Orthorhombic LaPd4Cu from first principles

The starting structure is a guess, made by putting other elements into another crystal's structure, and relaxing or resizing it with learned potentials.

r2SCAN: meta-GGA DFT (our DFT code), gave the structure
HSE06: hybrid DFT (our DFT code), relaxed for itself

Computing times, on virtual CPUs of a shared AMD EPYC server
Method | k-points | One run
r2SCAN (our DFT code) | 8×8×8 | 67 s on 1 CPU
r2SCAN+SOC (our DFT code) | 8×8×8 | 63 s on 2 CPUs
r2SCAN-L (VASP) | 8×8×8 | not given
HSE06 (our DFT code) | 7×7×7 | 37 s on 6 CPUs
HSE12s+SOC (our DFT code) | 7×7×7 | 2 min on 16 CPUs
One run is the wall time to compute the 6-atom cell from scratch, at fixed geometry with those k-points, plus any analysis of its bands, orbitals and charges, which differs between methods.

The plasma energy is the unscreened one, from the bands' slopes on the Fermi surface, which was sampled on a fine grid of its own, and not on the k-mesh. It is not the plasmon's energy, which is shifted by transitions between bands. Among metals that have been measured, Drude fits to optical data mostly come within 10% of such values for simple and noble metals. They are up to about 40% lower for transition metals and their compounds, and lower still for strongly correlated ones. The mean over directions is a root mean square. The product ρλ of resistivity and mean free path follows from the Fermi surface alone, which was sampled on a fine grid of its own, and not on the k-mesh. It assumes one mean free path λ for all electrons, and gives neither ρ nor λ by itself. The smaller it is, the less resistivity a thin film's or wire's surfaces add. As a guide to real films it is rough: among metals that have been measured, fits to resistivity against thickness match it for some, and are larger for most, at times tenfold. The mean over directions is a harmonic one. HSE06 tends to make a metal's bands too wide and its moments too large, so a GGA is often nearer to measurement.

The crystal is orthorhombic (Cmmm). Its primitive cell in JSON:
{"lattice_angstrom": [[2.7355, -4.3966, 0.0], [2.7355, 4.3966, 0.0], [0.0, 0.0, 4.4336]], "species": ["Cu", "Pd", "Pd", "Pd", "Pd", "La"], "fractional": [[0.5, 0.5, 0.5], [0.0, 0.5, 0.5], [0.5, 0.0, 0.5], [0.6604, 0.3396, 0.0], [0.3396, 0.6604, 0.0], [0.0, 0.0, 0.0]]}

Property | Method and value
Formation energy (eV/atom) | r2SCAN gives −0.609, HSE06 gives −0.726
Volume per atom (Å³) | r2SCAN gives 17.77, HSE06 gives 17.94
Drude plasma energy (mean over directions), in eV | r2SCAN gives 3.73
Resistivity times mean free path, ρλ (mean over directions), in 10⁻¹⁶ Ω m² | r2SCAN gives 18.6

It has no band gap in r2SCAN. It has none in HSE06 or HSE12s+SOC either.

At 0 K, HSE06 finds no imaginary vibration at the zone centre.